Relaxed structures: Fm-3m Ca(100) on Fd-3m LaMg2(100)

5 cells of Ca(100) on 2 of LaMg2(100), with [031] along [001]; the film is strained by −0.3% and −0.3% in the plane and +0.3% along its normal. The learned potential PET-MAD placed the film on the substrate, for up to three pairs of terminations. DFT then relaxed up to 6 Å on each side of the interface, with the rest of the substrate held and the rest of the film rigid, and the same atoms of each slab alone.

The strained slab of Fm-3m Ca(100) alone (Ca25), relaxed in r2SCAN+rVV10:
25
Lattice="6.1934 6.1934 0 -6.1934 6.1934 0 0 0 24" pbc="T T F"
Ca 1.141 3.716 6.537
Ca -2.579 4.951 6.541
Ca 6.093 6.194 6.537
Ca 2.377 7.429 6.542
Ca -1.337 8.668 6.538
Ca -1.339 2.478 9.233
Ca 3.614 4.955 9.234
Ca -0.104 6.193 9.234
Ca -3.818 7.434 9.235
Ca 1.136 9.91 9.234
Ca 1.138 3.719 11.998
Ca -2.579 4.957 11.998
Ca 6.092 6.196 11.998
Ca 2.376 7.435 11.998
Ca -1.34 8.673 11.998
Ca -1.342 2.478 14.769
Ca 3.613 4.955 14.769
Ca -0.103 6.194 14.769
Ca -3.819 7.432 14.769
Ca 1.136 9.91 14.769
Ca 1.138 3.714 17.463
Ca -2.578 4.953 17.463
Ca 6.093 6.192 17.463
Ca 2.377 7.43 17.463
Ca -1.339 8.669 17.463

The interface (Ca25La12Mg24), relaxed in r2SCAN+rVV10:
61
Lattice="6.1934 6.1934 0 -6.1934 6.1934 0 0 0 38.4" pbc="T T F"
Mg -4.662 6.196 6.846
Mg -1.537 6.193 6.847
Mg 1.531 6.196 6.846
Mg 4.656 6.193 6.847
La -0.009 3.093 7.89
La -0.009 9.287 7.89
Mg -3.101 4.625 8.896
Mg 3.092 4.625 8.896
Mg -3.097 7.764 8.898
Mg 3.096 7.764 8.898
La -0.006 6.197 9.866
La 6.188 6.197 9.866
Mg -1.548 3.099 11.066
Mg 1.549 3.096 11.07
Mg -1.548 9.293 11.066
Mg 1.549 9.29 11.07
La -3.097 6.193 12.13
La 3.097 6.193 12.13
Mg 0 1.548 13.225
Mg 0 4.645 13.225
Mg 0 7.742 13.225
Mg 0 10.838 13.225
La -3.028 9.316 14.3
La 3.028 9.265 14.301
Mg -4.643 6.23 15.381
Mg -1.545 6.158 15.383
Mg 1.581 6.17 15.359
Mg 4.614 6.217 15.358
La -0.001 3.097 16.54
La 0.005 9.291 16.788
Mg -2.975 7.686 17.647
Mg 3.267 4.573 17.658
Mg -3.213 4.703 17.651
Mg 2.933 7.81 17.661
La -0.183 0.522 18.297
La 0.191 5.661 18.302
Ca 1.8 2.652 20.483
Ca -1.795 3.535 20.483
Ca 3.105 6.19 20.723
Ca -0.916 7.728 20.693
Ca 0.928 10.869 20.706
Ca -0.545 1.208 23.321
Ca 0.556 4.989 23.316
Ca -3.088 6.196 23.405
Ca 1.894 8.629 23.483
Ca -1.884 9.953 23.484
Ca 1.864 2.479 26.139
Ca -1.852 3.717 26.139
Ca 3.103 6.195 26.139
Ca -0.614 7.433 26.139
Ca 0.625 11.149 26.139
Ca -0.616 1.238 28.91
Ca 0.623 4.954 28.91
Ca -3.093 6.192 28.91
Ca 1.862 8.67 28.91
Ca -1.854 9.909 28.91
Ca 1.865 2.474 31.604
Ca -1.852 3.713 31.604
Ca 3.103 6.19 31.604
Ca -0.613 7.429 31.604
Ca 0.626 11.145 31.604

The interface (Ca25La12Mg24), relaxed in r2SCAN+rVV10:
61
Lattice="6.1934 6.1934 0 -6.1934 6.1934 0 0 0 38.4" pbc="T T F"
La -3.092 3.091 6.68
La -3.092 9.284 6.68
Mg -4.665 6.189 7.449
Mg -1.536 6.191 7.445
Mg 1.529 6.189 7.449
Mg 4.658 6.191 7.445
La 0 3.091 8.496
La 0 9.284 8.496
Mg -3.095 4.644 9.643
Mg 3.099 4.644 9.643
Mg -3.092 7.74 9.645
Mg 3.101 7.74 9.645
La -0.003 0.003 10.724
La -0.003 6.196 10.724
Mg -1.548 3.097 11.793
Mg 1.548 3.097 11.793
Mg -1.548 9.29 11.793
Mg 1.548 9.29 11.793
La -3.097 6.193 12.888
La 3.097 6.193 12.888
Mg -0.011 1.571 14.031
Mg 0.013 4.628 14.03
Mg 0.009 7.73 13.959
Mg -0.008 10.857 13.958
La -3.095 3.119 15.144
La -3.099 9.278 15.146
Mg -4.684 6.189 16.161
Mg -1.502 6.207 16.16
Mg 1.554 6.198 16.208
Mg 4.646 6.199 16.206
La 0.007 9.295 17.015
La 0.009 3.101 17.331
Mg -3.104 4.667 18.235
Mg -3.076 7.728 18.234
Mg 3.156 4.594 18.358
Mg 3.052 7.805 18.357
Ca -0.191 6.608 19.754
Ca 0.209 11.987 19.755
Ca 1.85 2.756 20.932
Ca -1.82 3.451 20.929
Ca 3.107 6.202 21.272
Ca -3.082 6.202 23.363
Ca 1.787 8.753 23.535
Ca -1.758 9.847 23.535
Ca -0.529 1.21 23.624
Ca 0.556 5.001 23.625
Ca 1.873 2.486 26.261
Ca -1.844 3.725 26.261
Ca 3.111 6.203 26.261
Ca -0.605 7.441 26.261
Ca 0.634 11.157 26.261
Ca -0.607 1.246 29.032
Ca 0.632 4.962 29.032
Ca -3.084 6.2 29.032
Ca 1.871 8.678 29.032
Ca -1.846 9.916 29.032
Ca 1.873 2.482 31.726
Ca -1.843 3.721 31.726
Ca 3.112 6.198 31.726
Ca -0.604 7.437 31.726
Ca 0.634 11.153 31.726
